Relaxed structures from a DFT study of Ta at the coincidence interface of Ru(0001) with Ta-terminated WC-type TaN(0001)

They can include metastable forms and reference structures, such as a clean host or a free molecule. Learned potentials proposed many of the starting structures, and made any amorphous part.

A periodic cell (N39Ru95Ta53), relaxed in r2SCAN with the first 42 atoms held:
187
Lattice="10.8172 0 0 -5.4086 9.368 0 -5.4086 3.1227 23.8692" pbc="T T T"
Ru -0.046 1.542 0.071
Ru 8.016 1.461 0.108
Ru 2.66 1.69 0.108
Ru -1.348 3.868 0.1
Ru 1.404 4 0.096
Ru -2.651 6.147 0.096
Ru -0.004 6.244 0.089
Ru 5.537 6.213 0.108
Ru 2.725 6.268 0.1
Ru -4.056 8.632 0.071
Ru -1.39 8.596 0.1
Ru 1.235 8.585 0.096
Ru 4.089 8.559 0.071
Ru 5.303 1.584 0.248
Ru 6.787 3.802 0.248
Ru 4.124 3.978 0.248
N 0.848 2.87 20.222
N -6.237 6.509 20.219
N -3.352 7.193 20.222
N 2.492 8.669 20.222
N -5.413 9.367 20.196
N -2.526 10.082 20.219
N -7.475 11.509 20.219
N 3.747 3.616 20.254
N -4.156 4.309 20.254
N -1.231 5.017 20.259
N 1.672 5.795 20.259
N -0.453 7.92 20.259
N 0.396 10.807 20.254
Ta 5.404 3.121 21.706
Ta -2.441 3.787 21.707
Ta 0.52 4.522 21.709
Ta 3.342 5.363 21.707
Ta -4.619 5.99 21.709
Ta -1.757 6.651 21.709
Ta 1.225 7.559 21.709
Ta -6.657 8.221 21.673
Ta -3.798 8.862 21.673
Ta -0.914 9.583 21.707
Ta -8.734 10.367 21.709
Ta -5.783 11.017 21.673
Ta -2.886 11.743 21.709
Ru -0.007 4.677 2.217
Ru -1.364 7.027 2.22
Ru 1.349 7.023 2.218
Ru 4.094 7.018 2.246
Ru -5.419 9.365 2.24
Ru -2.732 9.405 2.25
Ru -1.388 2.303 2.252
Ru 1.315 2.349 2.256
Ru 6.748 2.294 2.321
Ru 4.011 2.368 2.316
Ru -2.701 4.663 2.273
Ru 2.707 4.702 2.268
Ru 5.441 4.701 2.317
Ru -4.043 7.045 2.263
Ru 2.703 9.335 2.262
Ru -0.032 9.364 2.27
Ru -0.011 6.241 4.341
Ru -0.017 1.549 4.359
Ru 5.38 1.546 4.391
Ru 8.104 1.536 4.398
Ru 2.674 1.567 4.379
Ru -1.365 3.897 4.351
Ru 1.337 3.906 4.36
Ru 4.046 3.912 4.406
Ru 6.762 3.897 4.395
Ru -2.707 6.243 4.363
Ru 2.701 6.244 4.363
Ru 5.413 6.254 4.382
Ru -4.065 8.594 4.372
Ru -1.371 8.587 4.364
Ru 1.331 8.573 4.351
Ru 4.059 8.575 4.36
Ru -1.365 2.334 6.515
Ru 1.324 2.336 6.534
Ru 4.036 2.332 6.539
Ru 6.738 2.343 6.519
Ru -2.723 4.683 6.526
Ru -0.031 4.668 6.499
Ru 2.682 4.669 6.529
Ru 5.396 4.688 6.54
Ru -4.065 7.036 6.535
Ru -1.364 7.038 6.502
Ru 1.351 7.008 6.501
Ru 4.057 7.015 6.532
Ru 2.7 9.336 6.523
Ru -5.428 9.364 6.534
Ru -2.721 9.379 6.534
Ru 0.003 9.365 6.527
Ru -1.409 3.908 8.622
Ru 1.291 3.884 8.626
Ru -0.016 6.228 8.574
Ru 2.716 6.209 8.625
Ru -2.714 6.276 8.619
Ru 1.341 8.523 8.623
Ru -1.351 8.625 8.62
Ru -0.02 1.536 8.654
Ru 5.375 1.549 8.665
Ta 8.077 1.511 8.727
Ru 2.661 1.58 8.671
Ru 4.036 3.886 8.662
Ru 6.734 3.929 8.666
Ru 5.425 6.249 8.669
Ru 4.083 8.545 8.667
Ru -4.07 8.611 8.66
Ru -0.149 4.715 10.692
Ru 1.353 6.872 10.686
Ru -1.281 7.099 10.66
Ru 1.229 2.384 10.828
Ru 4.063 2.35 10.822
Ru 2.645 4.595 10.769
Ru 5.368 4.64 10.818
Ru -2.781 4.75 10.777
Ru 4.081 6.93 10.822
Ru -3.972 7.084 10.818
Ru -5.432 9.368 10.838
Ru -2.674 9.43 10.812
Ru 0.087 9.36 10.774
Ru -1.447 2.325 10.861
Ru 6.688 2.387 10.895
Ru 2.709 9.164 10.884
Ta 2.528 2.372 13.076
Ta 5.413 3.128 13.1
Ta -2.42 3.806 13.087
Ta 0.539 4.534 13.085
Ta 3.34 5.365 13.077
Ta -4.617 6 13.074
Ta -1.738 6.646 13.077
Ta 1.233 7.569 13.086
Ta -6.65 8.219 13.104
Ta -3.789 8.86 13.091
Ta -0.9 9.584 13.074
Ta 2.115 10.385 13.073
Ta -5.766 11.025 13.104
N 3.754 3.616 14.537
N -4.148 4.312 14.536
N -1.214 5.026 14.536
N 1.678 5.804 14.537
N -0.443 7.919 14.529
N 0.404 10.81 14.538
N -2.053 2.149 14.57
N 0.861 2.874 14.567
N 4.582 6.512 14.565
N -3.347 7.192 14.555
N 2.501 8.676 14.564
N -5.405 9.371 14.582
N -2.519 10.078 14.561
Ta 2.502 2.408 15.959
Ta 5.41 3.123 15.958
Ta -2.486 3.837 15.959
Ta 0.428 4.57 15.957
Ta 3.334 5.296 15.957
Ta -4.572 6 15.957
Ta -1.663 6.718 15.952
Ta 1.243 7.454 15.956
Ta -6.658 8.173 15.966
Ta -3.745 8.883 15.962
Ta -0.841 9.607 15.954
Ta 2.076 10.331 15.959
Ta -5.817 11.052 15.967
N 0.841 2.891 17.394
N 3.747 3.61 17.395
N -4.156 4.318 17.395
N -1.241 5.041 17.395
N 1.665 5.774 17.396
N -6.239 6.484 17.393
N -3.325 7.196 17.392
N -0.423 7.924 17.394
N 2.486 8.651 17.394
N -5.408 9.368 17.391
N -2.496 10.09 17.392
N 0.408 10.808 17.395
N -7.49 11.53 17.394
Ta 5.407 3.122 18.834
Ta -2.491 3.836 18.831
Ta 0.423 4.569 18.835
Ta 3.329 5.294 18.83
Ta -4.575 5.998 18.827
Ta -1.666 6.716 18.834
Ta 1.238 7.451 18.834
Ta -6.662 8.17 18.816
Ta -3.747 8.882 18.815
Ta -0.844 9.605 18.829
Ta -8.746 10.328 18.828
Ta -5.822 11.05 18.817
Ta -2.91 11.776 18.828

A periodic cell (N39Ru95Ta53), relaxed in r2SCAN with the first 42 atoms held:
187
Lattice="10.8172 0 0 -5.4086 9.368 0 -5.4086 3.1227 23.8692" pbc="T T T"
Ru -0.046 1.542 0.071
Ru 8.016 1.461 0.108
Ru 2.66 1.69 0.108
Ru -1.348 3.868 0.1
Ru 1.404 4 0.096
Ru -2.651 6.147 0.096
Ru -0.004 6.244 0.089
Ru 5.537 6.213 0.108
Ru 2.725 6.268 0.1
Ru -4.056 8.632 0.071
Ru -1.39 8.596 0.1
Ru 1.235 8.585 0.096
Ru 4.089 8.559 0.071
Ru 5.303 1.584 0.248
Ru 6.787 3.802 0.248
Ru 4.124 3.978 0.248
N 0.848 2.87 20.222
N -6.237 6.509 20.219
N -3.352 7.193 20.222
N 2.492 8.669 20.222
N -5.413 9.367 20.196
N -2.526 10.082 20.219
N -7.475 11.509 20.219
N 3.747 3.616 20.254
N -4.156 4.309 20.254
N -1.231 5.017 20.259
N 1.672 5.795 20.259
N -0.453 7.92 20.259
N 0.396 10.807 20.254
Ta 5.404 3.121 21.706
Ta -2.441 3.787 21.707
Ta 0.52 4.522 21.709
Ta 3.342 5.363 21.707
Ta -4.619 5.99 21.709
Ta -1.757 6.651 21.709
Ta 1.225 7.559 21.709
Ta -6.657 8.221 21.673
Ta -3.798 8.862 21.673
Ta -0.914 9.583 21.707
Ta -8.734 10.367 21.709
Ta -5.783 11.017 21.673
Ta -2.886 11.743 21.709
Ru -0.006 4.678 2.22
Ru -1.361 7.029 2.22
Ru 1.353 7.026 2.222
Ru -5.416 9.366 2.239
Ru -2.726 9.408 2.246
Ru -1.383 2.306 2.254
Ru 6.749 2.299 2.316
Ru 1.319 2.352 2.256
Ru 4.016 2.369 2.32
Ru -2.696 4.664 2.272
Ru 2.709 4.702 2.266
Ru 5.447 4.699 2.318
Ru -4.04 7.046 2.263
Ru 4.098 7.023 2.251
Ru 2.71 9.336 2.26
Ru -0.031 9.366 2.265
Ru -0.004 6.245 4.344
Ru 1.34 8.572 4.347
Ru 8.114 1.546 4.367
Ru -0.016 1.566 4.356
Ru 2.682 1.571 4.381
Ru 5.392 1.559 4.405
Ru -1.357 3.893 4.365
Ru 1.341 3.908 4.359
Ru 4.055 3.913 4.406
Ru 6.765 3.894 4.408
Ru -2.702 6.248 4.363
Ru 2.7 6.25 4.351
Ru 5.43 6.257 4.371
Ru -4.054 8.59 4.359
Ru -1.365 8.591 4.36
Ru 4.059 8.581 4.386
Ru -1.371 2.324 6.539
Ru 1.333 2.342 6.533
Ru 4.047 2.339 6.546
Ru 6.764 2.339 6.541
Ru -2.714 4.696 6.527
Ru -0.02 4.676 6.502
Ru 2.691 4.675 6.521
Ru 5.406 4.691 6.543
Ru -4.058 7.043 6.542
Ru -1.355 7.046 6.504
Ru 1.367 7.017 6.504
Ru 4.069 7.007 6.514
Ru -5.401 9.374 6.512
Ru -2.711 9.383 6.529
Ru 0.004 9.369 6.519
Ru 2.697 9.366 6.514
Ru -1.4 3.89 8.621
Ru 1.307 3.89 8.623
Ru -0.001 6.244 8.574
Ru 2.712 6.2 8.622
Ru -2.699 6.289 8.627
Ru 1.351 8.549 8.617
Ru -1.343 8.635 8.623
Ru 8.103 1.547 8.671
Ru -0.023 1.58 8.658
Ru 2.672 1.581 8.669
Ru 5.417 1.559 8.663
Ru 4.049 3.898 8.665
Ru 6.748 3.907 8.666
Ru 5.458 6.238 8.675
Ru -4.025 8.61 8.657
Ta 4.076 8.563 8.727
Ru -0.125 4.729 10.675
Ru 1.373 6.899 10.677
Ru -1.258 7.109 10.674
Ru -1.43 2.34 10.815
Ru 4.096 2.348 10.818
Ru 1.248 2.397 10.825
Ru 6.731 2.365 10.826
Ru 2.66 4.597 10.771
Ru 5.393 4.627 10.822
Ru -2.758 4.759 10.768
Ru -3.97 7.095 10.824
Ru -2.659 9.439 10.825
Ru 0.086 9.377 10.768
Ru 4.082 6.893 10.891
Ru 2.701 9.263 10.866
Ru -5.378 9.389 10.892
Ta 2.519 2.366 13.076
Ta 5.408 3.123 13.098
Ta -2.436 3.795 13.075
Ta 0.528 4.524 13.08
Ta 3.34 5.351 13.086
Ta -4.622 5.996 13.081
Ta -1.754 6.641 13.08
Ta 1.215 7.56 13.082
Ta -6.656 8.239 13.09
Ta -3.795 8.855 13.101
Ta -0.914 9.571 13.076
Ta 2.082 10.37 13.087
Ta -5.783 11.026 13.103
N 3.75 3.613 14.538
N -4.156 4.309 14.537
N -1.225 5.019 14.53
N 1.67 5.796 14.531
N -0.454 7.912 14.531
N 0.397 10.806 14.538
N -2.064 2.142 14.566
N 0.854 2.868 14.564
N 4.577 6.511 14.566
N -3.355 7.19 14.562
N 2.491 8.67 14.565
N -5.41 9.367 14.585
N -2.524 10.075 14.566
Ta 2.497 2.405 15.96
Ta 5.405 3.12 15.959
Ta -2.493 3.833 15.956
Ta 0.422 4.566 15.954
Ta 3.33 5.293 15.958
Ta -4.578 5.997 15.959
Ta -1.669 6.713 15.954
Ta 1.237 7.45 15.954
Ta -6.663 8.17 15.964
Ta -3.75 8.881 15.966
Ta -0.847 9.604 15.956
Ta 2.07 10.327 15.961
Ta -5.822 11.048 15.966
N 0.837 2.89 17.394
N 3.744 3.608 17.396
N -4.159 4.316 17.395
N -1.245 5.038 17.394
N 1.661 5.772 17.395
N -6.242 6.483 17.393
N -3.328 7.193 17.394
N -0.427 7.921 17.394
N 2.481 8.648 17.393
N -5.412 9.367 17.392
N -2.499 10.089 17.393
N 0.404 10.806 17.396
N -7.494 11.528 17.393
Ta 5.405 3.121 18.835
Ta -2.493 3.835 18.83
Ta 0.421 4.567 18.834
Ta 3.327 5.293 18.83
Ta -4.576 5.997 18.828
Ta -1.668 6.714 18.834
Ta 1.236 7.45 18.834
Ta -6.664 8.169 18.816
Ta -3.749 8.881 18.817
Ta -0.845 9.604 18.83
Ta -8.748 10.327 18.828
Ta -5.824 11.049 18.817
Ta -2.912 11.775 18.828

A periodic cell (N39Ru95Ta53), relaxed in r2SCAN with the first 42 atoms held:
187
Lattice="10.8172 0 0 -5.4086 9.368 0 -5.4086 3.1227 23.8692" pbc="T T T"
Ru -0.046 1.542 0.071
Ru 8.016 1.461 0.108
Ru 2.66 1.69 0.108
Ru -1.348 3.868 0.1
Ru 1.404 4 0.096
Ru -2.651 6.147 0.096
Ru -0.004 6.244 0.089
Ru 5.537 6.213 0.108
Ru 2.725 6.268 0.1
Ru -4.056 8.632 0.071
Ru -1.39 8.596 0.1
Ru 1.235 8.585 0.096
Ru 4.089 8.559 0.071
Ru 5.303 1.584 0.248
Ru 6.787 3.802 0.248
Ru 4.124 3.978 0.248
N 0.848 2.87 20.222
N -6.237 6.509 20.219
N -3.352 7.193 20.222
N 2.492 8.669 20.222
N -5.413 9.367 20.196
N -2.526 10.082 20.219
N -7.475 11.509 20.219
N 3.747 3.616 20.254
N -4.156 4.309 20.254
N -1.231 5.017 20.259
N 1.672 5.795 20.259
N -0.453 7.92 20.259
N 0.396 10.807 20.254
Ta 5.404 3.121 21.706
Ta -2.441 3.787 21.707
Ta 0.52 4.522 21.709
Ta 3.342 5.363 21.707
Ta -4.619 5.99 21.709
Ta -1.757 6.651 21.709
Ta 1.225 7.559 21.709
Ta -6.657 8.221 21.673
Ta -3.798 8.862 21.673
Ta -0.914 9.583 21.707
Ta -8.734 10.367 21.709
Ta -5.783 11.017 21.673
Ta -2.886 11.743 21.709
Ru -0.005 4.679 2.216
Ru -1.36 7.03 2.218
Ru 1.354 7.027 2.218
Ru 4.097 7.023 2.246
Ru -5.413 9.368 2.239
Ru -1.383 2.306 2.25
Ru 1.317 2.349 2.261
Ru 6.75 2.298 2.32
Ru 4.016 2.369 2.322
Ru -2.696 4.663 2.272
Ru 2.709 4.704 2.266
Ru 5.447 4.7 2.322
Ru -4.04 7.048 2.26
Ru 2.709 9.336 2.258
Ru -2.728 9.409 2.251
Ru -0.028 9.364 2.265
Ru -0.002 6.246 4.34
Ru 8.119 1.54 4.372
Ru -0.014 1.56 4.373
Ru 2.682 1.571 4.384
Ru 5.386 1.556 4.394
Ru -1.354 3.888 4.353
Ru 1.341 3.909 4.359
Ru 4.051 3.909 4.395
Ru 6.766 3.894 4.419
Ru -2.705 6.253 4.351
Ru 2.706 6.251 4.36
Ru 5.425 6.265 4.374
Ru -4.058 8.598 4.371
Ru -1.364 8.591 4.36
Ru 1.346 8.577 4.358
Ru 4.06 8.579 4.369
Ru -1.373 2.336 6.533
Ru 1.331 2.342 6.54
Ru 4.051 2.343 6.546
Ru 6.762 2.323 6.52
Ru -2.702 4.704 6.51
Ru -0.017 4.677 6.498
Ru 2.692 4.675 6.521
Ru 5.395 4.7 6.519
Ru -4.054 7.04 6.536
Ru -1.356 7.046 6.5
Ru 1.362 7.018 6.501
Ru 4.068 7.022 6.529
Ru -5.412 9.369 6.534
Ru -2.711 9.385 6.534
Ru 0.007 9.369 6.522
Ru 2.711 9.356 6.536
Ru -1.372 3.886 8.614
Ru 1.307 3.899 8.625
Ru -0.009 6.247 8.569
Ru 2.735 6.213 8.614
Ru -2.695 6.316 8.629
Ru -1.343 8.628 8.623
Ru 1.377 8.566 8.618
Ru 5.393 1.543 8.665
Ru 8.123 1.513 8.676
Ru -0.036 1.557 8.66
Ru 2.677 1.586 8.67
Ru 4.024 3.886 8.669
Ta 6.753 3.906 8.714
Ru 5.434 6.287 8.67
Ru -4.055 8.62 8.658
Ru 4.072 8.567 8.658
Ru -0.133 4.745 10.677
Ru 1.373 6.91 10.663
Ru -1.256 7.11 10.68
Ru -1.441 2.37 10.819
Ru 1.241 2.398 10.818
Ru 4.1 2.356 10.834
Ru 2.657 4.604 10.766
Ru -2.734 4.801 10.836
Ru 4.087 6.955 10.815
Ru -3.974 7.095 10.82
Ru 2.705 9.255 10.822
Ru -5.414 9.376 10.844
Ru -2.675 9.443 10.816
Ru 0.091 9.363 10.771
Ru 6.744 2.327 10.88
Ru 5.314 4.664 10.896
Ta 2.519 2.364 13.072
Ta 5.405 3.133 13.107
Ta -2.435 3.782 13.096
Ta 0.522 4.523 13.078
Ta 3.331 5.371 13.077
Ta -4.604 6.009 13.091
Ta -1.744 6.647 13.09
Ta 1.214 7.548 13.082
Ta -6.658 8.219 13.091
Ta -3.796 8.862 13.094
Ta -0.908 9.572 13.075
Ta 2.084 10.354 13.083
Ta -5.777 11.014 13.09
N 3.748 3.615 14.535
N -4.153 4.309 14.54
N -1.225 5.015 14.536
N 1.665 5.795 14.533
N -0.452 7.911 14.535
N 0.395 10.803 14.54
N -2.067 2.137 14.567
N 0.851 2.864 14.56
N 4.578 6.509 14.565
N -3.35 7.191 14.567
N 2.493 8.667 14.562
N -5.412 9.365 14.578
N -2.525 10.075 14.562
Ta 2.496 2.404 15.956
Ta 5.404 3.119 15.961
Ta -2.493 3.831 15.962
Ta 0.422 4.564 15.954
Ta 3.329 5.292 15.956
Ta -4.577 5.997 15.963
Ta -1.668 6.713 15.958
Ta 1.237 7.448 15.955
Ta -6.663 8.168 15.963
Ta -3.751 8.881 15.964
Ta -0.847 9.603 15.956
Ta 2.069 10.324 15.96
Ta -5.822 11.047 15.962
N 0.836 2.888 17.392
N 3.743 3.608 17.395
N -4.16 4.315 17.397
N -1.244 5.037 17.396
N 1.661 5.77 17.395
N -6.243 6.482 17.393
N -3.329 7.194 17.395
N -0.426 7.921 17.396
N 2.482 8.647 17.393
N -5.412 9.366 17.39
N -2.5 10.088 17.392
N 0.404 10.805 17.396
N -7.494 11.526 17.394
Ta 5.405 3.12 18.835
Ta -2.493 3.834 18.832
Ta 0.421 4.566 18.834
Ta 3.327 5.292 18.83
Ta -4.577 5.997 18.829
Ta -1.668 6.714 18.835
Ta 1.236 7.449 18.834
Ta -6.664 8.168 18.816
Ta -3.749 8.881 18.816
Ta -0.846 9.603 18.83
Ta -8.748 10.326 18.828
Ta -5.824 11.048 18.816
Ta -2.913 11.774 18.827

A periodic cell (N39Ru95Ta53), relaxed in r2SCAN with the first 42 atoms held:
187
Lattice="10.8172 0 0 -5.4086 9.368 0 -5.4086 3.1227 23.8692" pbc="T T T"
Ru -0.046 1.542 0.071
Ru 8.016 1.461 0.108
Ru 2.66 1.69 0.108
Ru -1.348 3.868 0.1
Ru 1.404 4 0.096
Ru -2.651 6.147 0.096
Ru -0.004 6.244 0.089
Ru 5.537 6.213 0.108
Ru 2.725 6.268 0.1
Ru -4.056 8.632 0.071
Ru -1.39 8.596 0.1
Ru 1.235 8.585 0.096
Ru 4.089 8.559 0.071
Ru 5.303 1.584 0.248
Ru 6.787 3.802 0.248
Ru 4.124 3.978 0.248
N 0.848 2.87 20.222
N -6.237 6.509 20.219
N -3.352 7.193 20.222
N 2.492 8.669 20.222
N -5.413 9.367 20.196
N -2.526 10.082 20.219
N -7.475 11.509 20.219
N 3.747 3.616 20.254
N -4.156 4.309 20.254
N -1.231 5.017 20.259
N 1.672 5.795 20.259
N -0.453 7.92 20.259
N 0.396 10.807 20.254
Ta 5.404 3.121 21.706
Ta -2.441 3.787 21.707
Ta 0.52 4.522 21.709
Ta 3.342 5.363 21.707
Ta -4.619 5.99 21.709
Ta -1.757 6.651 21.709
Ta 1.225 7.559 21.709
Ta -6.657 8.221 21.673
Ta -3.798 8.862 21.673
Ta -0.914 9.583 21.707
Ta -8.734 10.367 21.709
Ta -5.783 11.017 21.673
Ta -2.886 11.743 21.709
Ru -1.373 2.307 2.245
Ru 0.002 4.681 2.222
Ru -1.353 7.031 2.225
Ru 1.363 7.03 2.217
Ru 4.105 7.025 2.246
Ru -5.405 9.371 2.235
Ru 6.758 2.298 2.316
Ru 1.326 2.353 2.261
Ru 4.026 2.372 2.322
Ru -2.688 4.67 2.27
Ru 2.719 4.707 2.27
Ru 5.452 4.704 2.322
Ru -4.027 7.05 2.263
Ru 2.717 9.34 2.26
Ru -2.718 9.409 2.252
Ru -0.018 9.37 2.268
Ru 0.016 6.244 4.333
Ru 8.125 1.544 4.38
Ru 0 1.564 4.369
Ru 2.696 1.574 4.383
Ru 5.409 1.562 4.408
Ru -1.331 3.898 4.351
Ru 1.356 3.912 4.362
Ru 4.073 3.919 4.408
Ru 6.774 3.898 4.39
Ru -2.684 6.254 4.38
Ru 2.724 6.256 4.36
Ru 5.434 6.257 4.373
Ru -4.039 8.61 4.364
Ru -1.355 8.603 4.353
Ru 1.363 8.586 4.362
Ru 4.073 8.585 4.37
Ru -1.343 2.342 6.529
Ru 1.354 2.347 6.54
Ru 4.069 2.345 6.545
Ru 6.785 2.349 6.541
Ru -2.69 4.684 6.5
Ru -0.001 4.691 6.504
Ru 2.717 4.682 6.52
Ru 5.438 4.703 6.547
Ru 1.389 7.025 6.497
Ru 4.093 7.028 6.529
Ru -4.039 7.055 6.523
Ru -1.316 7.063 6.493
Ru -5.391 9.376 6.528
Ru -2.684 9.387 6.54
Ru 0.025 9.377 6.528
Ru 2.732 9.366 6.54
Ru -1.348 3.894 8.624
Ru 1.335 3.906 8.621
Ru 2.772 6.226 8.606
Ru 0.057 6.254 8.587
Ru 1.405 8.573 8.624
Ru 8.134 1.546 8.669
Ru -0.007 1.559 8.658
Ru 2.703 1.592 8.671
Ru 5.449 1.581 8.667
Ru 4.082 3.908 8.66
Ru 6.771 3.911 8.663
Ta -2.651 6.293 8.678
Ru 5.443 6.258 8.671
Ru 4.109 8.577 8.655
Ru -4.036 8.656 8.667
Ru -1.32 8.671 8.652
Ru -0.079 4.756 10.672
Ru 1.454 6.923 10.666
Ru -1.401 2.368 10.818
Ru 1.266 2.411 10.815
Ru 4.131 2.373 10.821
Ru 6.771 2.399 10.816
Ru 2.692 4.614 10.757
Ru 5.436 4.663 10.826
Ru -2.713 4.792 10.834
Ru 4.133 6.969 10.823
Ru -1.113 7.184 10.785
Ru 2.745 9.275 10.817
Ru -5.391 9.388 10.846
Ru 0.146 9.427 10.774
Ru -2.649 9.46 10.826
Ru -3.931 7.127 10.874
Ta 2.515 2.359 13.073
Ta 5.392 3.102 13.097
Ta -2.462 3.76 13.083
Ta 0.503 4.507 13.076
Ta 3.318 5.361 13.073
Ta -4.659 5.978 13.088
Ta -1.827 6.63 13.088
Ta 1.173 7.542 13.073
Ta -6.675 8.222 13.092
Ta -3.812 8.855 13.102
Ta -0.931 9.555 13.075
Ta 2.068 10.34 13.079
Ta -5.791 11.011 13.095
N 3.734 3.607 14.532
N -4.176 4.303 14.54
N -1.249 5.008 14.53
N 1.647 5.786 14.523
N -0.48 7.899 14.536
N 0.38 10.794 14.535
N -2.077 2.136 14.565
N 0.841 2.858 14.559
N 4.555 6.507 14.568
N -3.376 7.187 14.575
N 2.469 8.661 14.556
N -5.428 9.36 14.584
N -2.537 10.068 14.565
Ta 2.486 2.4 15.957
Ta 5.392 3.114 15.957
Ta -2.506 3.826 15.958
Ta 0.407 4.559 15.95
Ta 3.314 5.287 15.954
Ta -4.594 5.992 15.962
Ta -1.685 6.706 15.959
Ta 1.22 7.442 15.95
Ta -6.679 8.164 15.964
Ta -3.765 8.875 15.967
Ta -0.861 9.596 15.955
Ta 2.056 10.32 15.958
Ta -5.834 11.041 15.964
N 0.828 2.885 17.392
N 3.734 3.605 17.393
N -4.17 4.311 17.396
N -1.254 5.032 17.395
N 1.651 5.767 17.392
N -6.254 6.479 17.393
N -3.34 7.19 17.396
N -0.436 7.917 17.394
N 2.471 8.643 17.391
N -5.423 9.363 17.391
N -2.508 10.085 17.393
N 0.396 10.802 17.394
N -7.504 11.522 17.392
Ta 5.4 3.119 18.834
Ta -2.498 3.832 18.83
Ta 0.416 4.564 18.833
Ta 3.321 5.29 18.829
Ta -4.582 5.995 18.828
Ta -1.673 6.712 18.835
Ta 1.231 7.447 18.833
Ta -6.67 8.166 18.816
Ta -3.754 8.88 18.817
Ta -0.85 9.601 18.83
Ta -8.753 10.325 18.827
Ta -5.829 11.047 18.816
Ta -2.917 11.773 18.827
